Relaxed surfaces of Co7NiSi16 (Fm-3m)

Miller indices refer to the conventional cell with roughly a = 10.7 Å. A slab's termination, or an adsorbate's site, needn't be the most stable one. Unless it was free, the lattice is the bulk crystal's, which may come from another functional.

A (100) slab (14 Co, 2 Ni and 32 Si atoms), relaxed in r2SCAN:
48
Lattice="7.5231 0 0 0 7.5231 0 0 0 24.6593" pbc="T T F"
Co 5.658 1.865 7.195
Co 1.865 5.658 7.195
Si 1.839 0.042 8.337
Si 0.042 1.839 8.337
Si 7.481 5.684 8.337
Si 5.684 7.481 8.337
Si 3.763 1.928 8.358
Si 1.928 3.763 8.358
Si 5.595 3.76 8.358
Si 3.76 5.595 8.358
Co 3.762 0 9.611
Co 0 3.762 9.611
Co 3.762 3.762 9.749
Ni 0 0 9.788
Si 5.593 0.021 11.012
Si 3.758 1.865 10.995
Si 7.502 1.931 11.012
Si 1.865 3.758 10.995
Si 5.658 3.765 10.995
Si 0.021 5.593 11.012
Si 3.765 5.658 10.995
Si 1.931 7.502 11.012
Co 1.866 1.866 12.31
Co 5.627 1.896 12.35
Co 1.896 5.627 12.35
Co 5.657 5.657 12.31
Si 3.74 1.831 13.647
Si 1.831 3.74 13.647
Si 5.692 3.783 13.647
Si 3.783 5.692 13.647
Si 5.627 0.003 13.665
Si 7.52 1.896 13.665
Si 0.003 5.627 13.665
Si 1.896 7.52 13.665
Co 0 0 14.91
Ni 3.762 3.762 14.871
Co 3.762 0 15.049
Co 0 3.762 15.049
Si 1.833 0.002 16.301
Si 0.002 1.833 16.301
Si 3.803 1.923 16.322
Si 5.6 3.72 16.322
Si 1.923 3.803 16.322
Si 3.72 5.6 16.322
Si 7.521 5.69 16.301
Si 5.69 7.521 16.301
Co 1.897 1.897 17.464
Co 5.626 5.626 17.464

A (311) slab (28 Co, 4 Ni and 64 Si atoms), relaxed in r2SCAN with the first 40 atoms held:
96
Lattice="7.5231 0 0 -3.7616 12.4757 0 0 0 26.0749" pbc="T T F"
Co 1.881 2.835 10.623
Co 5.642 2.835 10.623
Ni 0 9.073 10.623
Co 3.762 9.073 10.623
Si 1.877 0.566 11.026
Si 5.646 0.566 11.026
Si 0 6.781 11.028
Si 3.762 6.803 11.02
Si 0 2.264 11.827
Si 3.762 2.256 11.805
Si -1.901 8.5 11.839
Si 1.901 8.5 11.839
Co 0 0 12.227
Co 3.762 0 12.227
Co -1.881 6.238 12.227
Co 1.881 6.238 12.227
Si 1.861 3.976 12.615
Si 5.662 3.976 12.615
Si 0 10.219 12.649
Si 3.762 10.212 12.627
Si 0 5.673 13.434
Si 3.762 5.695 13.426
Si -1.884 11.91 13.428
Si 1.884 11.91 13.428
Co 0 3.402 13.831
Ni 3.762 3.402 13.831
Co -1.881 9.64 13.831
Co 1.881 9.64 13.831
Si 0 1.132 14.228
Si 3.762 1.11 14.236
Si -1.877 7.371 14.234
Si 1.877 7.371 14.234
Si 1.861 2.829 15.047
Si 5.662 2.829 15.047
Si 0 9.069 15.035
Si 3.762 9.061 15.013
Co 1.881 0.567 15.435
Co 5.642 0.567 15.435
Co 0 6.805 15.435
Co 3.762 6.805 15.435
Si 0.006 4.507 7.115
Si 3.775 4.455 7.148
Si -1.88 10.71 7.136
Si 1.899 10.712 7.137
Co 3.762 2.204 7.44
Co -1.882 8.453 7.443
Co 1.882 8.454 7.442
Ni 0.001 2.22 7.455
Si 1.864 6.159 7.764
Si 5.66 6.159 7.762
Si 0 12.394 7.752
Si 3.762 12.39 7.758
Si 1.912 1.673 8.616
Si 5.614 1.672 8.616
Si 0.001 7.905 8.57
Si 3.762 7.923 8.597
Co 3.761 5.64 9.041
Co 0 5.638 9.079
Co -1.88 11.87 9.062
Co 1.88 11.87 9.063
Si 3.762 3.35 9.407
Si 0 3.38 9.432
Si -1.905 9.591 9.394
Si 1.905 9.591 9.394
Si 1.889 5.114 10.228
Si 5.634 5.114 10.228
Si 0 11.375 10.227
Si 3.762 11.353 10.235
Si 0 4.532 15.826
Si -1.83 10.777 15.815
Si 1.829 10.777 15.815
Si 3.76 4.546 15.852
Si 0 0.076 16.65
Si 1.877 6.298 16.65
Si 3.762 0.075 16.655
Si -1.876 6.298 16.651
Ni 3.761 10.251 16.915
Co 1.881 4.009 16.994
Co 5.641 4.01 16.991
Co -0.001 10.241 17.083
Si 1.878 1.722 17.459
Si 5.643 1.722 17.459
Si -0.001 7.937 17.456
Si 3.761 7.936 17.457
Si -0.002 3.468 18.299
Si 3.763 3.506 18.298
Si -1.94 9.732 18.314
Si 1.939 9.731 18.312
Co 0 1.164 18.607
Co 3.76 1.233 18.622
Co -1.887 7.44 18.612
Co 1.886 7.439 18.613
Si 1.836 5.178 18.908
Si 5.668 5.176 18.909
Si 3.757 11.35 18.941
Si -0.016 11.484 18.915

A (211) slab (35 Co, 5 Ni and 80 Si atoms), relaxed in r2SCAN with the first 48 atoms held:
120
Lattice="7.5231 0 0 0 18.4278 0 0 0 23.8272" pbc="T T F"
Co 1.881 0 10.291
Co 5.642 0 10.291
Si 1.901 2.295 10.302
Si 5.622 2.295 10.302
Si 1.884 6.909 10.293
Si 5.639 6.909 10.293
Co 1.881 9.214 10.291
Co 5.642 9.214 10.291
Si 1.877 11.519 10.288
Si 5.646 11.519 10.288
Si 1.861 16.132 10.279
Si 5.662 16.132 10.279
Si 0 3.847 11.399
Si 3.762 3.844 11.376
Co 0 6.143 11.376
Co 3.762 6.143 11.376
Si 0 8.438 11.353
Si 3.762 8.442 11.376
Si 3.762 13.029 11.376
Si 0 13.052 11.372
Co 0 15.357 11.376
Ni 3.762 15.357 11.376
Si 0 17.661 11.381
Si 3.762 17.684 11.376
Si 1.877 0.766 12.464
Si 5.646 0.766 12.464
Co 1.881 3.071 12.462
Co 5.642 3.071 12.462
Si 1.884 5.376 12.46
Si 5.639 5.376 12.46
Si 1.901 9.99 12.451
Si 5.622 9.99 12.451
Co 1.881 12.285 12.462
Co 5.642 12.285 12.462
Si 1.861 14.581 12.474
Si 5.662 14.581 12.474
Co 0 0 13.548
Co 3.762 0 13.548
Si 0 2.299 13.548
Si 3.762 2.295 13.525
Si 0 6.886 13.548
Si 3.762 6.909 13.544
Ni 0 9.214 13.548
Co 3.762 9.214 13.548
Si 0 11.542 13.548
Si 0 16.129 13.548
Si 3.762 11.519 13.552
Si 3.762 16.132 13.571
Co 0 0.035 7.097
Si 3.762 2.209 7.091
Si 0 2.323 7.084
Co 0 9.204 7.083
Ni 3.762 9.219 7.103
Si 0 11.459 7.104
Si 3.762 11.504 7.083
Co 3.762 18.396 7.07
Si 0 6.933 7.226
Si 3.762 6.916 7.23
Si 0 16.179 7.245
Si 3.762 16.143 7.251
Si 1.85 3.809 8.018
Si 5.673 3.809 8.018
Si 1.889 13.02 8.045
Si 5.634 13.02 8.045
Co 1.88 6.095 8.133
Co 5.644 6.095 8.133
Si 1.853 8.435 8.124
Si 5.67 8.435 8.124
Co 1.877 15.314 8.137
Co 5.647 15.314 8.137
Si 1.879 17.669 8.106
Si 5.644 17.669 8.106
Si 3.762 0.745 9.19
Si 0 0.753 9.204
Co 3.762 3.057 9.157
Si 3.762 5.345 9.234
Si 0 5.369 9.236
Si 0 9.979 9.199
Si 3.762 9.996 9.235
Co 0 12.279 9.2
Co 3.762 12.272 9.222
Si 3.762 14.545 9.204
Si 0 14.559 9.228
Ni 0 3.06 9.27
Si 1.861 3.872 14.605
Si 5.662 3.872 14.605
Co 1.878 6.155 14.628
Co 5.645 6.155 14.628
Si 1.883 13.084 14.611
Si 5.64 13.084 14.611
Co 1.885 15.369 14.62
Co 5.639 15.369 14.62
Si 1.877 17.668 14.638
Si 5.646 17.668 14.638
Si 1.905 8.443 14.65
Si 5.618 8.443 14.65
Si 3.762 0.745 15.731
Si 0 0.752 15.723
Co 0 3.115 15.712
Ni 3.762 3.128 15.712
Si 3.762 9.977 15.728
Co 0 12.324 15.701
Co 3.762 12.329 15.709
Si 0 5.403 15.788
Si 3.762 5.436 15.784
Si 0 9.982 15.764
Si 0 14.615 15.785
Si 3.762 14.615 15.79
Si 1.856 2.265 16.624
Si 5.667 2.265 16.624
Si 1.882 11.487 16.597
Si 5.641 11.487 16.597
Si 1.888 6.953 16.743
Si 5.635 6.953 16.743
Si 1.867 16.17 16.726
Si 5.656 16.17 16.726
Co 1.888 0.003 16.755
Co 5.635 0.003 16.755
Co 1.885 9.214 16.754
Co 5.638 9.214 16.754

A (210) slab (35 Co, 5 Ni and 80 Si atoms), relaxed in r2SCAN with the first 48 atoms held:
120
Lattice="10.6393 0 0 -5.3197 11.8951 0 0 0 25.3392" pbc="T T F"
Co 2.66 2.379 10.579
Co 7.979 2.379 10.579
Co 0 8.327 10.579
Co 5.32 8.327 10.579
Si 1.327 0.594 11.17
Si 3.976 0.601 11.192
Si 6.664 0.601 11.192
Si 9.312 0.594 11.17
Si 3.992 6.539 11.174
Si 6.647 6.539 11.174
Si -1.344 6.561 11.167
Si 1.344 6.561 11.167
Ni 0 4.758 11.768
Co 5.32 4.758 11.768
Co -2.66 10.706 11.768
Co 2.66 10.706 11.768
Si -3.976 8.915 12.344
Si 3.976 8.915 12.344
Si 1.344 2.955 12.369
Si 3.992 2.977 12.362
Si 6.647 2.977 12.362
Si 9.295 2.955 12.369
Si -1.327 8.922 12.366
Si 1.327 8.922 12.366
Co 0 1.19 12.958
Co 5.32 1.19 12.958
Co -2.66 7.137 12.958
Co 2.66 7.137 12.958
Si 3.992 5.352 13.549
Si 6.647 5.352 13.549
Si -3.976 11.319 13.546
Si 3.976 11.319 13.546
Si -1.344 5.359 13.571
Si 1.344 5.359 13.571
Si -1.327 11.297 13.553
Si 1.327 11.297 13.553
Co 2.66 3.569 14.147
Co 7.979 3.569 14.147
Co 0 9.516 14.147
Ni 5.32 9.516 14.147
Si 1.327 1.785 14.745
Si 3.976 1.778 14.723
Si 6.664 1.778 14.723
Si 9.312 1.785 14.745
Si -1.327 7.735 14.741
Si 1.327 7.735 14.741
Si 3.976 7.713 14.748
Si 6.664 7.713 14.748
Co 2.688 1.127 7.101
Co 7.951 1.127 7.101
Ni 5.32 6.996 7.131
Co 0 7.058 7.099
Si -1.307 11.287 7.644
Si 1.307 11.287 7.644
Si -1.328 5.347 7.674
Si 1.328 5.347 7.674
Si 3.923 5.301 7.677
Si 6.716 5.301 7.677
Si -3.903 11.309 7.725
Si 3.903 11.309 7.725
Co 5.32 3.551 8.147
Co 0 3.544 8.152
Co -2.627 9.498 8.171
Co 2.627 9.498 8.171
Si 1.343 1.778 8.779
Si 3.976 1.799 8.782
Si 6.663 1.799 8.782
Si 9.296 1.778 8.779
Si -1.325 7.698 8.783
Si 1.325 7.698 8.783
Si 3.954 7.714 8.785
Si 6.685 7.714 8.785
Co 5.32 11.866 9.406
Co 2.65 5.904 9.467
Co 7.99 5.904 9.467
Ni 0 11.884 9.464
Si -1.318 4.114 9.935
Si 1.318 4.114 9.935
Si 4.018 4.129 9.96
Si 6.621 4.129 9.96
Si -3.967 10.071 9.962
Si -1.357 10.062 9.97
Si 1.357 10.062 9.97
Si 3.967 10.071 9.962
Co 0 5.953 15.335
Co 5.32 5.965 15.348
Co 2.659 0.012 15.37
Co 7.98 0.012 15.37
Si -1.344 4.187 15.942
Si 1.344 4.187 15.942
Si 3.956 4.219 15.937
Si 6.684 4.219 15.937
Si -1.313 10.134 15.932
Si 1.313 10.134 15.932
Si -3.983 10.14 15.958
Si 3.983 10.14 15.958
Co 0 2.398 16.437
Ni 5.32 2.42 16.386
Co -2.657 8.311 16.489
Co 2.657 8.311 16.489
Si 1.332 0.635 17.188
Si 9.307 0.635 17.188
Si 3.954 0.652 17.223
Si 6.685 0.652 17.223
Si -1.302 6.535 17.171
Si 1.302 6.535 17.171
Si 4.018 6.544 17.19
Si 6.621 6.544 17.19
Co 2.667 4.733 17.731
Co 7.973 4.733 17.731
Co 0 10.735 17.712
Co 5.32 10.702 17.721
Si -1.266 3.025 18.222
Si 1.266 3.025 18.222
Si 4.054 2.983 18.233
Si 6.585 2.983 18.233
Si -3.943 8.998 18.212
Si -1.367 9.02 18.2
Si 1.367 9.02 18.2
Si 3.943 8.998 18.212

A (511) slab (35 Co, 5 Ni and 80 Si atoms), relaxed in r2SCAN with the first 44 atoms held:
120
Lattice="7.5231 0 0 -3.7616 19.5457 0 0 0 24.2577" pbc="T T F"
Si 0 9.407 10.339
Si 3.762 9.396 10.318
Si -1.884 19.184 10.335
Si 1.884 19.184 10.335
Si 0 1.445 10.846
Si -1.861 11.224 10.836
Si 1.861 11.224 10.836
Si 3.762 1.425 10.857
Co 0 7.239 11.105
Co 3.762 7.239 11.105
Co -1.881 17.012 11.105
Co 1.881 17.012 11.105
Si 1.861 3.254 11.375
Si 5.662 3.254 11.375
Si 0 13.033 11.364
Si 3.762 13.053 11.353
Si 0 5.072 11.871
Si 3.762 5.083 11.892
Si -1.877 14.84 11.875
Si 1.877 14.84 11.875
Co 1.881 1.086 12.129
Co 5.642 1.086 12.129
Co 0 10.859 12.129
Ni 3.762 10.859 12.129
Si 1.877 6.878 12.382
Si 5.646 6.878 12.382
Si 0 16.646 12.386
Si 3.762 16.635 12.366
Si 0 8.684 12.893
Si 3.762 8.664 12.905
Si -1.861 18.464 12.883
Si 1.861 18.464 12.883
Co 1.881 4.705 13.153
Co 5.642 4.705 13.153
Co 0 14.478 13.153
Co 3.762 14.478 13.153
Si 0 0.747 13.4
Si 3.762 0.727 13.412
Si -1.861 10.493 13.422
Si 1.861 10.493 13.422
Si 1.884 2.533 13.923
Si 5.639 2.533 13.923
Si 0 12.311 13.919
Si 3.762 12.322 13.939
Co 5.592 2.427 7.172
Co 3.75 12.19 7.161
Si 1.882 8.32 7.343
Si 0.005 18.101 7.316
Si 5.612 8.243 7.371
Si 3.699 18.003 7.362
Si 5.578 0.259 7.741
Si 3.707 10.026 7.732
Si 1.943 0.2 7.815
Si 0.065 9.994 7.818
Co 5.632 6.117 8.045
Co 3.75 15.882 8.043
Co 1.883 6.14 8.052
Ni -0.003 15.922 8.069
Si 3.674 2.149 8.287
Si 1.863 11.904 8.326
Si -1.898 11.967 8.345
Si -0.069 2.17 8.362
Si 1.872 3.961 8.763
Si 5.646 3.971 8.799
Si -0.022 13.732 8.8
Si 3.766 13.727 8.803
Co -1.864 9.776 9.015
Co -3.745 19.541 8.996
Co -0.005 19.535 9.144
Co 1.883 9.748 9.152
Si -0.007 5.803 9.274
Si 3.761 5.824 9.269
Si -1.922 15.552 9.292
Si 1.912 15.567 9.302
Si 1.876 7.553 9.803
Si 5.647 7.57 9.807
Si 3.761 17.348 9.804
Si -0.001 17.368 9.83
Co 0.014 3.617 10.099
Ni 3.749 3.614 10.115
Co -1.877 13.386 10.131
Co 1.862 13.384 10.081
Co 5.638 8.333 14.132
Ni 3.755 18.099 14.118
Co 1.899 8.337 14.177
Co 0.021 18.103 14.184
Si 0 4.343 14.429
Si -1.879 14.146 14.45
Si 3.763 4.38 14.455
Si 1.878 14.165 14.454
Si 1.914 6.153 14.957
Si 5.617 6.167 14.963
Si -0.002 15.908 14.978
Si 3.765 15.901 14.992
Co 1.882 11.972 15.091
Co -0.017 2.171 15.192
Co 3.766 2.189 15.173
Co -1.908 11.942 15.259
Si 0 7.994 15.453
Si 3.78 7.985 15.478
Si -1.882 17.755 15.458
Si 1.892 17.758 15.495
Si 3.709 0.036 15.904
Si -1.852 9.751 15.909
Si 1.908 9.816 15.937
Si 3.694 19.532 15.952
Ni 0.005 5.811 16.194
Co 3.76 5.817 16.205
Co -1.878 15.607 16.21
Co 1.882 15.573 16.206
Si 5.628 1.994 16.446
Si 1.881 1.926 16.532
Si 0.063 11.691 16.502
Si 3.68 11.714 16.455
Si 0.01 3.659 16.93
Si 3.716 3.663 16.912
Si 1.872 13.389 16.916
Si -1.842 13.487 16.885
Co 0.018 9.534 17.103
Co -1.921 19.3 17.086

A (511) slab (35 Co, 5 Ni and 80 Si atoms), relaxed in r2SCAN with the first 56 atoms held:
120
Lattice="7.5231 0 0 -3.7616 19.5457 0 0 0 26.5422" pbc="T T F"
Si 1.877 7.6 11.089
Si 5.646 7.6 11.089
Si 0 17.389 11.105
Si 3.762 17.378 11.085
Co 0 3.62 11.342
Ni 3.762 3.62 11.342
Co -1.881 13.392 11.342
Co 1.881 13.392 11.342
Si 0 9.407 11.6
Si 3.762 9.396 11.579
Si -1.884 19.184 11.596
Si 1.884 19.184 11.596
Si 0 1.445 12.106
Si 3.762 1.425 12.118
Si -1.861 11.224 12.096
Si 1.861 11.224 12.096
Co 0 7.239 12.366
Co 3.762 7.239 12.366
Co -1.881 17.012 12.366
Co 1.881 17.012 12.366
Si 1.861 3.254 12.635
Si 5.662 3.254 12.635
Si 0 13.033 12.625
Si 3.762 13.053 12.614
Si 0 5.072 13.132
Si -1.877 14.84 13.136
Si 1.877 14.84 13.136
Si 3.762 5.083 13.153
Co 1.881 1.086 13.39
Co 5.642 1.086 13.39
Co 0 10.859 13.39
Ni 3.762 10.859 13.39
Si 1.877 6.878 13.643
Si 5.646 6.878 13.643
Si 0 16.646 13.647
Si 3.762 16.635 13.627
Si -1.861 18.464 14.144
Si 1.861 18.464 14.144
Si 0 8.684 14.154
Si 3.762 8.664 14.166
Co 1.881 4.705 14.413
Co 5.642 4.705 14.413
Co 0 14.478 14.413
Co 3.762 14.478 14.413
Si 0 0.747 14.661
Si 3.762 0.727 14.673
Si -1.861 10.493 14.683
Si 1.861 10.493 14.683
Si 1.884 2.533 15.184
Si 5.639 2.533 15.184
Si 0 12.311 15.18
Si 3.762 12.322 15.2
Co 1.881 8.325 15.437
Co 5.642 8.325 15.437
Co 0 18.098 15.437
Ni 3.762 18.098 15.437
Si 0 2.559 7.119
Co 3.762 8.575 7.408
Si 1.848 4.71 7.609
Si 5.676 4.709 7.608
Si 3.762 6.415 7.943
Si 0 6.414 8.075
Co 1.876 2.562 8.239
Co 5.647 2.561 8.239
Co 3.762 12.232 8.406
Si 1.873 8.303 8.542
Si 5.652 8.304 8.542
Si 3.762 10.096 9.044
Si 1.875 0.446 9.148
Si 5.648 0.446 9.148
Si 0 10.092 9.122
Co 1.873 6.137 9.342
Co 5.651 6.137 9.342
Co 3.761 15.908 9.403
Si 3.762 2.143 9.514
Si 0 2.168 9.569
Si -1.895 11.936 9.573
Si 1.895 11.936 9.573
Si 1.867 3.959 10.045
Si 5.656 3.958 10.044
Si 3.762 13.77 10.033
Si 0 13.759 10.163
Co -1.864 9.771 10.333
Co 1.864 9.771 10.333
Co 0 19.525 10.325
Co 3.762 19.534 10.299
Si 0 5.791 10.601
Si 3.762 5.821 10.567
Si -1.908 15.56 10.611
Si 1.907 15.56 10.61
Si 0 4.268 15.673
Si 3.761 4.322 15.694
Si -1.87 14.133 15.712
Si 1.87 14.133 15.712
Si 1.927 6.141 16.185
Si 5.596 6.141 16.185
Si 0 15.947 16.189
Si 3.762 15.938 16.186
Co 0 2.146 16.389
Co 3.762 2.162 16.421
Co -1.9 11.949 16.436
Co 1.901 11.949 16.436
Si 3.761 7.974 16.638
Si 0 7.993 16.708
Si -1.852 17.728 16.711
Si 1.852 17.729 16.711
Si 3.763 0.031 17.143
Si 1.889 9.779 17.228
Si 5.635 9.779 17.228
Ni 0 5.832 17.3
Co -1.889 15.591 17.491
Co 1.889 15.591 17.491
Si 0 11.54 17.68
Si 3.762 11.589 17.668
Si -1.951 13.394 18.238
Si 1.951 13.394 18.238
Co 0 9.445 18.366
Si 0 15.168 18.582
Si 3.761 15.173 18.578
Ni 0 13.057 19.303

A (100) slab (14 Co, 2 Ni and 32 Si atoms), relaxed in r2SCAN with the first 24 atoms held:
48
Lattice="7.5231 0 0 0 7.5231 0 0 0 23.332" pbc="T T F"
Si 1.901 0 9.658
Si 5.622 0 9.658
Si 0 1.901 9.658
Si 3.762 1.884 9.675
Si 1.884 3.762 9.675
Si 5.639 3.762 9.675
Si 0 5.622 9.658
Si 3.762 5.639 9.675
Ni 0 0 11.002
Co 3.762 0 11.002
Co 0 3.762 11.002
Co 3.762 3.762 11.002
Si 1.901 0 12.346
Si 5.622 0 12.346
Si 0 1.901 12.346
Si 3.762 1.884 12.33
Si 1.884 3.762 12.33
Si 5.639 3.762 12.33
Si 0 5.622 12.346
Si 3.762 5.639 12.33
Co 1.881 1.881 13.662
Co 5.642 1.881 13.662
Co 1.881 5.642 13.662
Co 5.642 5.642 13.662
Si 1.882 0 7.029
Si 5.641 0 7.029
Si 0 1.882 7.029
Si 3.762 1.881 7.04
Si 1.881 3.762 7.04
Si 5.642 3.762 7.04
Si 0 5.641 7.029
Si 3.762 5.642 7.04
Co 1.878 1.878 8.353
Co 5.646 1.878 8.353
Co 1.878 5.646 8.353
Co 5.646 5.646 8.353
Si 1.875 0 15.024
Si 5.648 0 15.024
Si 3.762 1.842 14.996
Si 0 1.875 15.024
Si 1.842 3.762 14.996
Si 5.681 3.762 14.996
Si 0 5.648 15.024
Si 3.762 5.681 14.996
Ni 3.762 3.762 16.197
Co 0 0 16.252
Co 3.762 0 16.25
Co 0 3.762 16.25

A (111) slab with H added as an adsorbate (14 Co, 1 H, 2 Ni and 32 Si atoms), relaxed in r2SCAN with the first 32 atoms held:
49
Lattice="7.5231 0 0 -3.7616 6.5152 0 0 0 24.7762" pbc="T T F"
Si 0 2.211 5.881
Si 3.762 2.172 5.897
Si -1.846 5.41 5.881
Si 1.846 5.41 5.881
Ni 0 0 6.538
Co 3.762 0.004 6.552
Co 1.884 3.256 6.552
Co 5.639 3.256 6.552
Si 1.894 1.093 7.312
Si 5.629 1.093 7.312
Si 0 4.343 7.315
Si 3.762 4.328 7.312
Si -1.877 3.26 8.841
Si 1.877 3.26 8.841
Si 0 6.511 8.841
Si 0 0 8.864
Co 1.881 1.086 9.607
Co 5.642 1.086 9.607
Co 0 4.343 9.607
Co 3.762 4.343 9.607
Si 0 2.176 10.374
Si 3.762 2.172 10.351
Si -1.877 5.427 10.374
Si 1.877 5.427 10.374
Si 1.861 1.074 11.903
Si 5.662 1.074 11.903
Si 0 4.343 11.906
Si 3.762 4.366 11.903
Co 0 2.172 12.679
Ni 3.762 2.172 12.679
Co -1.881 5.429 12.679
Co 1.881 5.429 12.679
Si -1.857 3.273 13.442
Si 1.857 3.271 13.441
Si -0.001 6.487 13.442
Si -3.759 6.514 13.466
Si -0.001 2.167 14.972
Si 3.753 2.177 14.976
Si -1.895 5.438 14.988
Si 1.884 5.432 14.972
Co 3.771 0.003 15.727
Co 5.644 3.248 15.727
Co 1.877 3.26 15.729
Co 7.519 0.002 15.827
Si 1.923 1.1 16.379
Si 5.604 1.108 16.394
Si -0.004 4.346 16.363
Si 3.77 4.3 16.379
H 6.91 0.354 17.252

A (111) slab with H added as an adsorbate (14 Co, 1 H, 2 Ni and 32 Si atoms), relaxed in r2SCAN with the first 32 atoms held:
49
Lattice="7.5231 0 0 -3.7616 6.5152 0 0 0 24.7762" pbc="T T F"
Si 1.878 1.085 5.885
Si 5.645 1.085 5.885
Si 0 4.343 5.89
Si 3.762 4.346 5.885
Co 0 0 6.545
Co 3.762 0.001 6.547
Co 1.881 3.257 6.547
Co 5.642 3.257 6.547
Si 0 2.17 7.292
Si 3.762 2.172 7.262
Si -1.882 5.43 7.292
Si 1.882 5.43 7.292
Si 0 0 8.825
Si -1.861 3.269 8.822
Si 1.861 3.269 8.822
Si 0 6.492 8.822
Co 0 2.172 9.598
Ni 3.762 2.172 9.598
Co -1.881 5.429 9.598
Co 1.881 5.429 9.598
Si 1.861 1.074 10.374
Si 5.662 1.074 10.374
Si 0 4.343 10.37
Si 3.762 4.366 10.374
Si 0 2.176 11.903
Si 3.762 2.172 11.925
Si -1.877 5.427 11.903
Si 1.877 5.427 11.903
Co 1.881 1.086 12.669
Co 5.642 1.086 12.669
Co 0 4.343 12.669
Co 3.762 4.343 12.669
Si 0 0.003 13.403
Si -1.876 3.258 13.428
Si 1.876 3.258 13.428
Si 0 6.511 13.448
Si 3.761 4.34 14.929
Si 1.896 1.092 14.952
Si 5.627 1.092 14.951
Si 0 4.358 14.96
Ni 0 0.005 15.744
Co 1.89 3.248 15.731
Co 5.633 3.248 15.731
Co 3.761 0.004 15.82
Si 0 2.214 16.365
Si 3.761 2.218 16.378
Si -1.884 5.381 16.377
Si 1.883 5.381 16.377
H 3.762 0.727 17.236

A (111) slab with S added as an adsorbate (14 Co, 2 Ni, 1 S and 32 Si atoms), relaxed in r2SCAN with the first 32 atoms held:
49
Lattice="7.5231 0 0 -3.7616 6.5152 0 0 0 24.7762" pbc="T T F"
Si 0 2.211 5.881
Si 3.762 2.172 5.897
Si -1.846 5.41 5.881
Si 1.846 5.41 5.881
Ni 0 0 6.538
Co 3.762 0.004 6.552
Co 1.884 3.256 6.552
Co 5.639 3.256 6.552
Si 1.894 1.093 7.312
Si 5.629 1.093 7.312
Si 0 4.343 7.315
Si 3.762 4.328 7.312
Si -1.877 3.26 8.841
Si 1.877 3.26 8.841
Si 0 6.511 8.841
Si 0 0 8.864
Co 1.881 1.086 9.607
Co 5.642 1.086 9.607
Co 0 4.343 9.607
Co 3.762 4.343 9.607
Si 0 2.176 10.374
Si 3.762 2.172 10.351
Si -1.877 5.427 10.374
Si 1.877 5.427 10.374
Si 1.861 1.074 11.903
Si 5.662 1.074 11.903
Si 0 4.343 11.906
Si 3.762 4.366 11.903
Co 0 2.172 12.679
Ni 3.762 2.172 12.679
Co -1.881 5.429 12.679
Co 1.881 5.429 12.679
Si 0.009 0.005 13.423
Si 1.855 3.267 13.436
Si -0.004 6.488 13.436
Si -1.866 3.266 13.49
Si -0.031 2.181 14.996
Si 3.773 2.178 14.985
Si -1.889 5.398 14.996
Si 1.906 5.444 14.959
Co 0.058 0.033 15.691
Co 1.88 3.272 15.71
Co 0.012 6.507 15.71
Co 5.609 3.238 15.84
Si 1.942 1.121 16.279
Si 0.014 4.351 16.38
Si 5.641 0.993 16.533
Si 3.68 4.389 16.533
S 3.285 6.24 17.875

A (111) slab with S added as an adsorbate (14 Co, 2 Ni, 1 S and 32 Si atoms), relaxed in r2SCAN with the first 32 atoms held:
49
Lattice="7.5231 0 0 -3.7616 6.5152 0 0 0 24.7762" pbc="T T F"
Si 1.878 1.085 5.885
Si 5.645 1.085 5.885
Si 0 4.343 5.89
Si 3.762 4.346 5.885
Co 0 0 6.545
Co 3.762 0.001 6.547
Co 1.881 3.257 6.547
Co 5.642 3.257 6.547
Si 0 2.17 7.292
Si 3.762 2.172 7.262
Si -1.882 5.43 7.292
Si 1.882 5.43 7.292
Si 0 0 8.825
Si -1.861 3.269 8.822
Si 1.861 3.269 8.822
Si 0 6.492 8.822
Co 0 2.172 9.598
Ni 3.762 2.172 9.598
Co -1.881 5.429 9.598
Co 1.881 5.429 9.598
Si 1.861 1.074 10.374
Si 5.662 1.074 10.374
Si 0 4.343 10.37
Si 3.762 4.366 10.374
Si 0 2.176 11.903
Si 3.762 2.172 11.925
Si -1.877 5.427 11.903
Si 1.877 5.427 11.903
Co 1.881 1.086 12.669
Co 5.642 1.086 12.669
Co 0 4.343 12.669
Co 3.762 4.343 12.669
Si 0.006 0.004 13.449
Si 3.765 0 13.424
Si 1.883 3.26 13.424
Si 5.636 3.254 13.414
Si 1.901 1.098 14.931
Si -0.017 4.333 14.934
Si 5.664 1.084 14.976
Si 3.771 4.363 14.976
Co 5.587 3.226 15.688
Co 1.879 3.272 15.716
Co 0.011 6.507 15.716
Ni 0.047 0.027 15.864
Si 3.703 2.138 16.289
Si 1.846 5.409 16.395
Si 0.01 2.303 16.53
Si -1.762 5.372 16.53
S -1.396 3.538 17.88

A (111) slab with S added as an adsorbate (14 Co, 2 Ni, 1 S and 32 Si atoms), relaxed in r2SCAN with the first 32 atoms held:
49
Lattice="7.5231 0 0 -3.7616 6.5152 0 0 0 24.7762" pbc="T T F"
Si 0 2.211 5.881
Si 3.762 2.172 5.897
Si -1.846 5.41 5.881
Si 1.846 5.41 5.881
Ni 0 0 6.538
Co 3.762 0.004 6.552
Co 1.884 3.256 6.552
Co 5.639 3.256 6.552
Si 1.894 1.093 7.312
Si 5.629 1.093 7.312
Si 0 4.343 7.315
Si 3.762 4.328 7.312
Si -1.877 3.26 8.841
Si 1.877 3.26 8.841
Si 0 6.511 8.841
Si 0 0 8.864
Co 1.881 1.086 9.607
Co 5.642 1.086 9.607
Co 0 4.343 9.607
Co 3.762 4.343 9.607
Si 0 2.176 10.374
Si 3.762 2.172 10.351
Si -1.877 5.427 10.374
Si 1.877 5.427 10.374
Si 1.861 1.074 11.903
Si 5.662 1.074 11.903
Si 0 4.343 11.906
Si 3.762 4.366 11.903
Co 0 2.172 12.679
Ni 3.762 2.172 12.679
Co -1.881 5.429 12.679
Co 1.881 5.429 12.679
Si -1.862 3.271 13.441
Si 1.851 3.275 13.44
Si -3.757 6.512 13.449
Si -0.002 6.492 13.441
Si -0.021 2.156 14.981
Si 3.758 2.174 14.979
Si -1.886 5.433 14.981
Si 1.884 5.456 14.981
Co 3.763 0.014 15.731
Co 5.631 3.249 15.731
Co 1.868 3.265 15.719
Co -3.728 6.496 15.756
Si 1.912 1.12 16.365
Si -0.004 4.346 16.355
Si 3.748 4.3 16.365
Si 5.608 1.106 16.519
S 6.964 0.323 17.948
